Relaxed surfaces of SrAuGa (Pnma)

Miller indices refer to the conventional cell with roughly a = 7.7 Å, b = 4.7 Å, c = 8.0 Å. A slab's termination, or an adsorbate's site, needn't be the most stable one. Unless it was free, the lattice is the bulk crystal's, which may come from another functional.

A (101) slab (8 Au, 8 Ga and 8 Sr atoms), relaxed in r2SCAN:
24
Lattice="4.7161 0 0 0 10.948 0 0 0 24.3061" pbc="T T F"
Sr 3.537 1.818 7.661
Sr 1.179 7.348 7.653
Ga 3.537 5.133 8.211
Au 1.179 10.555 8.175
Ga 3.537 9.645 8.701
Au 1.179 4.047 8.819
Ga 1.179 1.594 9.927
Au 3.537 7.256 9.895
Ga 1.179 6.107 10.718
Au 3.537 0.718 11.048
Sr 3.537 3.847 11.102
Sr 1.179 9.434 11.154
Sr 1.179 1.739 13.204
Sr 3.537 7.099 13.152
Au 1.179 4.868 13.258
Ga 3.537 10.427 13.588
Ga 3.537 3.992 14.379
Au 1.179 9.278 14.412
Au 3.537 1.539 15.488
Ga 1.179 6.889 15.605
Ga 1.179 0.452 16.095
Au 3.537 5.979 16.131
Sr 1.179 3.768 16.645
Sr 3.537 9.186 16.653

A (201) slab (16 Au, 16 Ga and 16 Sr atoms), relaxed in r2SCAN:
48
Lattice="4.7161 0 0 0 17.4162 0 0 0 28.6403" pbc="T T F"
Ga 3.537 17.186 7.744
Sr 1.179 2.051 7.863
Sr 1.179 10.463 8.071
Au 1.179 16.183 8.263
Ga 1.179 13.621 8.483
Au 3.537 12.344 9.015
Au 1.179 4.865 9.357
Ga 3.537 3.847 9.5
Sr 3.537 7.021 9.577
Au 3.537 1.287 10.059
Sr 3.537 15.158 10.263
Ga 3.537 10.125 10.399
Ga 1.179 0.046 10.62
Au 1.179 8.923 10.929
Sr 1.179 12.193 11.665
Sr 1.179 3.123 11.845
Ga 1.179 6.392 11.815
Au 3.537 5.327 12.592
Au 1.179 15.434 12.646
Sr 3.537 0.197 13.154
Sr 3.537 8.419 13.37
Ga 3.537 14.351 13.393
Au 3.537 11.746 13.898
Ga 3.537 3.289 14.251
Ga 1.179 10.475 14.389
Au 1.179 2.018 14.742
Ga 1.179 16.829 15.247
Sr 1.179 5.345 15.271
Sr 1.179 13.567 15.487
Au 1.179 8.437 16.049
Au 3.537 15.746 15.994
Ga 3.537 7.372 16.825
Sr 3.537 10.642 16.795
Sr 3.537 1.572 16.975
Au 3.537 4.842 17.712
Ga 3.537 13.718 18.02
Ga 1.179 3.639 18.242
Sr 1.179 16.022 18.378
Au 1.179 12.477 18.581
Sr 1.179 6.743 19.063
Ga 1.179 9.917 19.14
Au 3.537 8.899 19.283
Au 1.179 1.42 19.625
Ga 3.537 0.143 20.157
Au 3.537 14.998 20.377
Sr 3.537 3.301 20.569
Sr 3.537 11.713 20.777
Ga 1.179 13.995 20.896

A (210) slab (16 Au, 16 Ga and 16 Sr atoms), relaxed in r2SCAN with the first 20 atoms held:
48
Lattice="7.8201 0 0 0 12.152 0 0 0 26.4175" pbc="T T F"
Sr 6.293 3.288 11.032
Sr 5.437 9.364 11.032
Ga 4.526 5.995 11.438
Ga 7.204 12.071 11.438
Ga 3.294 2.496 12.006
Ga 0.616 8.572 12.006
Sr 1.527 5.204 12.412
Sr 2.383 11.28 12.412
Au 0.747 1.875 12.77
Au 3.163 7.951 12.77
Au 4.657 4.201 13.647
Au 7.073 10.277 13.647
Sr 5.437 0.872 14.005
Sr 6.293 6.948 14.005
Ga 7.204 3.58 14.412
Ga 4.526 9.656 14.412
Ga 0.616 0.081 14.979
Ga 3.294 6.157 14.979
Sr 2.383 2.788 15.386
Sr 1.527 8.864 15.386
Sr 5.547 5.79 7.971
Sr 6.184 11.866 7.971
Au 6.942 2.971 8.098
Au 4.788 9.047 8.098
Ga 4.458 2.433 8.494
Ga 7.272 8.509 8.494
Ga 0.736 4.817 9.048
Ga 3.174 10.893 9.048
Sr 1.604 1.534 9.394
Sr 2.306 7.61 9.394
Au 3.205 4.356 9.764
Au 0.705 10.432 9.764
Au 4.633 0.513 10.649
Au 7.097 6.589 10.649
Au 0.723 5.563 15.769
Au 3.187 11.639 15.769
Au 7.115 1.72 16.654
Au 4.616 7.796 16.654
Sr 5.514 4.542 17.024
Sr 6.216 10.618 17.024
Ga 4.646 1.259 17.37
Ga 7.084 7.335 17.37
Ga 0.548 3.643 17.923
Ga 3.362 9.719 17.923
Au 3.032 3.105 18.319
Au 0.878 9.181 18.319
Sr 1.637 0.286 18.447
Sr 2.273 6.362 18.447
